Relaxed structures from a DFT study of MoBr adsorbed on Si-terminated tetragonal MoSi2(112)

They can include metastable forms and reference structures, such as a clean host or a free molecule. Learned potentials proposed many of the starting structures, and made any amorphous part.

A slab (BrMo25Si60), relaxed in rev-vdW-DF2 with the first 48 atoms held:
86
Lattice="12.8556 0 0 -3.222 9.6417 0 0 0 25" pbc="T T F"
Si 3.178 3.18 6
Si 9.606 3.18 6
Si -0.039 6.394 6
Si 6.389 6.394 6
Si 3.172 9.608 6
Si 9.6 9.608 6
Si 5.609 2.397 6.673
Si 12.036 2.397 6.673
Si 2.392 5.611 6.673
Si 8.82 5.611 6.673
Si -0.825 8.825 6.673
Si 5.603 8.825 6.673
Mo 1.581 1.583 7.321
Mo 8.009 1.583 7.321
Mo 4.793 4.797 7.321
Mo 11.22 4.797 7.321
Mo 1.576 8.011 7.321
Mo 8.004 8.011 7.321
Si 3.982 0.769 7.968
Si 10.41 0.769 7.968
Si 0.765 3.983 7.968
Si 7.193 3.983 7.968
Si 3.977 7.197 7.968
Si 10.404 7.197 7.968
Si 3.196 3.199 8.641
Si 9.624 3.199 8.641
Si -0.02 6.413 8.641
Si 6.407 6.413 8.641
Si 3.191 9.627 8.641
Si 9.619 9.627 8.641
Mo 5.597 2.385 9.289
Mo 12.024 2.385 9.289
Mo 2.38 5.599 9.289
Mo 8.808 5.599 9.289
Mo -0.836 8.813 9.289
Mo 5.591 8.813 9.289
Si 1.57 1.571 9.937
Si 7.997 1.571 9.937
Si 4.781 4.785 9.937
Si 11.209 4.785 9.937
Si 1.564 7.999 9.937
Si 7.992 7.999 9.937
Si 4 0.787 10.609
Si 10.428 0.787 10.609
Si 0.784 4.001 10.609
Si 7.212 4.001 10.609
Si 3.995 7.215 10.609
Si 10.423 7.215 10.609
Mo 3.187 3.189 11.236
Mo 9.626 3.183 11.26
Mo -0.022 6.408 11.278
Mo 6.399 6.403 11.301
Mo 3.18 9.633 11.271
Mo 9.608 9.616 11.26
Si 12.034 2.402 11.848
Si -0.823 8.826 11.848
Si 5.614 2.386 11.867
Si 2.386 5.611 11.866
Si 8.813 5.597 11.854
Si 5.583 8.829 11.853
Si 4.783 4.786 12.545
Si 1.577 1.566 12.717
Si 8.009 1.586 12.747
Si 1.591 8.004 12.744
Si 8.014 8.009 12.69
Si 11.219 4.789 12.761
Mo 4.01 0.81 13.173
Mo 10.455 0.805 13.17
Mo 0.81 4.011 13.176
Mo 7.221 4.006 13.175
Mo 4.004 7.215 13.175
Mo 10.432 7.239 13.17
Si 3.183 3.177 13.844
Si 9.626 3.18 13.86
Si -0.012 6.402 13.869
Si 3.211 9.619 13.867
Si 9.618 9.586 13.858
Si 6.357 6.322 14.053
Si -0.637 2.338 14.327
Si 8.903 5.624 14.319
Si 5.776 8.763 14.304
Si -0.735 8.856 14.329
Si 5.583 2.494 14.383
Si 2.512 5.575 14.383
Mo 4.76 4.75 15.129
Br 4.615 4.604 17.546

A slab (BrMo25Si60), relaxed in rev-vdW-DF2 with the first 48 atoms held:
86
Lattice="12.8556 0 0 -3.222 9.6417 0 0 0 25" pbc="T T F"
Si 3.178 3.18 6
Si 9.606 3.18 6
Si -0.039 6.394 6
Si 6.389 6.394 6
Si 3.172 9.608 6
Si 9.6 9.608 6
Si 5.609 2.397 6.673
Si 12.036 2.397 6.673
Si 2.392 5.611 6.673
Si 8.82 5.611 6.673
Si -0.825 8.825 6.673
Si 5.603 8.825 6.673
Mo 1.581 1.583 7.321
Mo 8.009 1.583 7.321
Mo 4.793 4.797 7.321
Mo 11.22 4.797 7.321
Mo 1.576 8.011 7.321
Mo 8.004 8.011 7.321
Si 3.982 0.769 7.968
Si 10.41 0.769 7.968
Si 0.765 3.983 7.968
Si 7.193 3.983 7.968
Si 3.977 7.197 7.968
Si 10.404 7.197 7.968
Si 3.196 3.199 8.641
Si 9.624 3.199 8.641
Si -0.02 6.413 8.641
Si 6.407 6.413 8.641
Si 3.191 9.627 8.641
Si 9.619 9.627 8.641
Mo 5.597 2.385 9.289
Mo 12.024 2.385 9.289
Mo 2.38 5.599 9.289
Mo 8.808 5.599 9.289
Mo -0.836 8.813 9.289
Mo 5.591 8.813 9.289
Si 1.57 1.571 9.937
Si 7.997 1.571 9.937
Si 4.781 4.785 9.937
Si 11.209 4.785 9.937
Si 1.564 7.999 9.937
Si 7.992 7.999 9.937
Si 4 0.787 10.609
Si 10.428 0.787 10.609
Si 0.784 4.001 10.609
Si 7.212 4.001 10.609
Si 3.995 7.215 10.609
Si 10.423 7.215 10.609
Mo 9.609 9.617 11.236
Mo 3.188 3.189 11.3
Mo 9.623 3.194 11.278
Mo -0.031 6.419 11.27
Mo 6.397 6.402 11.26
Mo 3.192 9.611 11.26
Si 8.821 5.613 11.848
Si 5.602 8.831 11.848
Si 5.601 2.384 11.854
Si 12.032 2.397 11.866
Si 2.371 5.617 11.852
Si -0.819 8.814 11.867
Si 1.573 1.572 12.545
Si 4.806 4.796 12.688
Si 11.236 4.79 12.742
Si 1.576 8.014 12.749
Si 8 7.994 12.716
Si 8.009 1.575 12.759
Mo 4.011 0.793 13.174
Mo 10.455 0.799 13.178
Mo 0.794 4.002 13.174
Mo 7.221 4.025 13.171
Mo 4.023 7.234 13.17
Mo 10.433 7.237 13.173
Si 9.606 9.604 13.845
Si 9.633 3.188 13.868
Si 0.002 6.402 13.867
Si 6.409 6.371 13.859
Si 3.195 9.605 13.86
Si 3.15 3.105 14.052
Si 5.707 2.396 14.318
Si 2.581 5.538 14.302
Si 8.916 5.635 14.33
Si 5.794 8.759 14.328
Si -0.697 2.361 14.383
Si -0.848 8.92 14.383
Mo 1.552 1.535 15.129
Br 1.407 1.384 17.545

A slab (BrMo25Si60), relaxed in rev-vdW-DF2 with the first 48 atoms held:
86
Lattice="12.8556 0 0 -3.222 9.6417 0 0 0 25" pbc="T T F"
Si 3.178 3.18 6
Si 9.606 3.18 6
Si -0.039 6.394 6
Si 6.389 6.394 6
Si 3.172 9.608 6
Si 9.6 9.608 6
Si 5.609 2.397 6.673
Si 12.036 2.397 6.673
Si 2.392 5.611 6.673
Si 8.82 5.611 6.673
Si -0.825 8.825 6.673
Si 5.603 8.825 6.673
Mo 1.581 1.583 7.321
Mo 8.009 1.583 7.321
Mo 4.793 4.797 7.321
Mo 11.22 4.797 7.321
Mo 1.576 8.011 7.321
Mo 8.004 8.011 7.321
Si 3.982 0.769 7.968
Si 10.41 0.769 7.968
Si 0.765 3.983 7.968
Si 7.193 3.983 7.968
Si 3.977 7.197 7.968
Si 10.404 7.197 7.968
Si 3.196 3.199 8.641
Si 9.624 3.199 8.641
Si -0.02 6.413 8.641
Si 6.407 6.413 8.641
Si 3.191 9.627 8.641
Si 9.619 9.627 8.641
Mo 5.597 2.385 9.289
Mo 12.024 2.385 9.289
Mo 2.38 5.599 9.289
Mo 8.808 5.599 9.289
Mo -0.836 8.813 9.289
Mo 5.591 8.813 9.289
Si 1.57 1.571 9.937
Si 7.997 1.571 9.937
Si 4.781 4.785 9.937
Si 11.209 4.785 9.937
Si 1.564 7.999 9.937
Si 7.992 7.999 9.937
Si 4 0.787 10.609
Si 10.428 0.787 10.609
Si 0.784 4.001 10.609
Si 7.212 4.001 10.609
Si 3.995 7.215 10.609
Si 10.423 7.215 10.609
Mo 9.615 3.189 11.236
Mo 3.198 3.183 11.259
Mo -0.029 6.404 11.301
Mo 6.406 6.407 11.278
Mo 3.181 9.616 11.26
Mo 9.608 9.633 11.27
Si 5.606 2.404 11.848
Si 5.603 8.828 11.849
Si 12.043 2.386 11.867
Si 2.386 5.596 11.853
Si 8.816 5.61 11.866
Si -0.846 8.831 11.853
Si 11.212 4.785 12.546
Si 8.007 1.565 12.716
Si 1.589 8.009 12.686
Si 8.02 8.004 12.74
Si 1.582 1.586 12.751
Si 4.793 4.788 12.761
Mo 4.028 0.806 13.17
Mo 10.439 0.81 13.173
Mo 0.794 4.007 13.174
Mo 7.24 4.013 13.177
Mo 4.005 7.239 13.171
Mo 10.432 7.215 13.175
Si 9.613 3.176 13.845
Si 3.201 3.177 13.86
Si 6.418 6.397 13.868
Si -3.214 9.616 13.868
Si 3.195 9.58 13.858
Si -0.068 6.319 14.052
Si 5.816 2.317 14.326
Si 2.487 5.613 14.318
Si -0.636 8.752 14.301
Si 5.719 8.831 14.33
Si 12.015 2.493 14.383
Si 8.944 5.573 14.385
Mo 11.191 4.749 15.13
Br 11.047 4.602 17.547

A slab (BrMo25Si60), relaxed in rev-vdW-DF2 with the first 48 atoms held:
86
Lattice="12.8556 0 0 -3.222 9.6417 0 0 0 25" pbc="T T F"
Si 3.178 3.18 6
Si 9.606 3.18 6
Si -0.039 6.394 6
Si 6.389 6.394 6
Si 3.172 9.608 6
Si 9.6 9.608 6
Si 5.609 2.397 6.673
Si 12.036 2.397 6.673
Si 2.392 5.611 6.673
Si 8.82 5.611 6.673
Si -0.825 8.825 6.673
Si 5.603 8.825 6.673
Mo 1.581 1.583 7.321
Mo 8.009 1.583 7.321
Mo 4.793 4.797 7.321
Mo 11.22 4.797 7.321
Mo 1.576 8.011 7.321
Mo 8.004 8.011 7.321
Si 3.982 0.769 7.968
Si 10.41 0.769 7.968
Si 0.765 3.983 7.968
Si 7.193 3.983 7.968
Si 3.977 7.197 7.968
Si 10.404 7.197 7.968
Si 3.196 3.199 8.641
Si 9.624 3.199 8.641
Si -0.02 6.413 8.641
Si 6.407 6.413 8.641
Si 3.191 9.627 8.641
Si 9.619 9.627 8.641
Mo 5.597 2.385 9.289
Mo 12.024 2.385 9.289
Mo 2.38 5.599 9.289
Mo 8.808 5.599 9.289
Mo -0.836 8.813 9.289
Mo 5.591 8.813 9.289
Si 1.57 1.571 9.937
Si 7.997 1.571 9.937
Si 4.781 4.785 9.937
Si 11.209 4.785 9.937
Si 1.564 7.999 9.937
Si 7.992 7.999 9.937
Si 4 0.787 10.609
Si 10.428 0.787 10.609
Si 0.784 4.001 10.609
Si 7.212 4.001 10.609
Si 3.995 7.215 10.609
Si 10.423 7.215 10.609
Mo 3.192 3.183 11.312
Mo 9.623 3.19 11.263
Mo -0.027 6.401 11.256
Mo 6.394 6.405 11.274
Mo 3.184 9.619 11.289
Mo 9.605 9.615 11.258
Si 8.835 5.633 11.847
Si 5.635 2.402 11.884
Si 12.03 2.405 11.852
Si 2.395 5.619 11.856
Si -0.841 8.814 11.9
Si 5.599 8.842 11.856
Si 1.569 1.575 12.666
Si 11.24 4.782 12.721
Si 1.581 8.005 12.671
Si 7.987 1.547 12.799
Si 4.805 4.776 12.753
Si 8.024 8.005 12.751
Mo 4.005 0.802 13.093
Mo 10.454 0.811 13.176
Mo 0.815 4.033 13.178
Mo 7.26 4.032 13.159
Mo -2.391 7.244 13.19
Mo 4.01 7.249 13.188
Si 0.01 6.372 13.841
Si 9.657 3.142 13.854
Si 6.439 6.357 13.866
Si -3.165 9.58 13.864
Si 3.205 3.139 14.012
Si 3.127 9.6 14.003
Si -0.57 2.289 14.33
Si 2.594 5.54 14.326
Si 9.082 5.506 14.308
Si 5.825 8.726 14.324
Si -0.395 8.654 14.527
Si 5.979 2.515 14.592
Mo 4.157 1.204 15.453
Br 2.381 1.685 17.096

A slab (BrMo25Si60), relaxed in rev-vdW-DF2 with the first 48 atoms held:
86
Lattice="12.8556 0 0 -3.222 9.6417 0 0 0 25" pbc="T T F"
Si 3.178 3.18 6
Si 9.606 3.18 6
Si -0.039 6.394 6
Si 6.389 6.394 6
Si 3.172 9.608 6
Si 9.6 9.608 6
Si 5.609 2.397 6.673
Si 12.036 2.397 6.673
Si 2.392 5.611 6.673
Si 8.82 5.611 6.673
Si -0.825 8.825 6.673
Si 5.603 8.825 6.673
Mo 1.581 1.583 7.321
Mo 8.009 1.583 7.321
Mo 4.793 4.797 7.321
Mo 11.22 4.797 7.321
Mo 1.576 8.011 7.321
Mo 8.004 8.011 7.321
Si 3.982 0.769 7.968
Si 10.41 0.769 7.968
Si 0.765 3.983 7.968
Si 7.193 3.983 7.968
Si 3.977 7.197 7.968
Si 10.404 7.197 7.968
Si 3.196 3.199 8.641
Si 9.624 3.199 8.641
Si -0.02 6.413 8.641
Si 6.407 6.413 8.641
Si 3.191 9.627 8.641
Si 9.619 9.627 8.641
Mo 5.597 2.385 9.289
Mo 12.024 2.385 9.289
Mo 2.38 5.599 9.289
Mo 8.808 5.599 9.289
Mo -0.836 8.813 9.289
Mo 5.591 8.813 9.289
Si 1.57 1.571 9.937
Si 7.997 1.571 9.937
Si 4.781 4.785 9.937
Si 11.209 4.785 9.937
Si 1.564 7.999 9.937
Si 7.992 7.999 9.937
Si 4 0.787 10.609
Si 10.428 0.787 10.609
Si 0.784 4.001 10.609
Si 7.212 4.001 10.609
Si 3.995 7.215 10.609
Si 10.423 7.215 10.609
Mo 3.182 9.617 11.236
Mo 3.195 3.194 11.278
Mo 9.616 3.189 11.301
Mo -0.031 6.402 11.26
Mo 6.397 6.419 11.271
Mo 9.62 9.611 11.26
Si 2.393 5.613 11.848
Si -0.827 8.831 11.848
Si 5.604 2.397 11.866
Si 12.029 2.383 11.854
Si 8.798 5.617 11.853
Si 5.61 8.814 11.867
Si 8.001 1.572 12.545
Si 4.809 4.791 12.743
Si 11.234 4.796 12.687
Si 1.574 7.993 12.715
Si 8.004 8.014 12.75
Si 1.582 1.574 12.76
Mo 4.028 0.798 13.177
Mo 10.438 0.793 13.174
Mo 0.793 4.025 13.171
Mo 7.222 4.002 13.175
Mo -2.404 7.234 13.17
Mo 4.005 7.238 13.173
Si 3.179 9.604 13.845
Si 3.206 3.186 13.869
Si -0.017 6.369 13.858
Si 6.431 6.403 13.868
Si 9.624 9.604 13.86
Si 9.577 3.104 14.052
Si -0.72 2.395 14.318
Si 9.012 5.536 14.302
Si 2.496 5.629 14.33
Si -0.625 8.752 14.326
Si 5.732 2.361 14.383
Si 5.58 8.92 14.382
Mo 7.98 1.535 15.13
Br 7.84 1.39 17.547
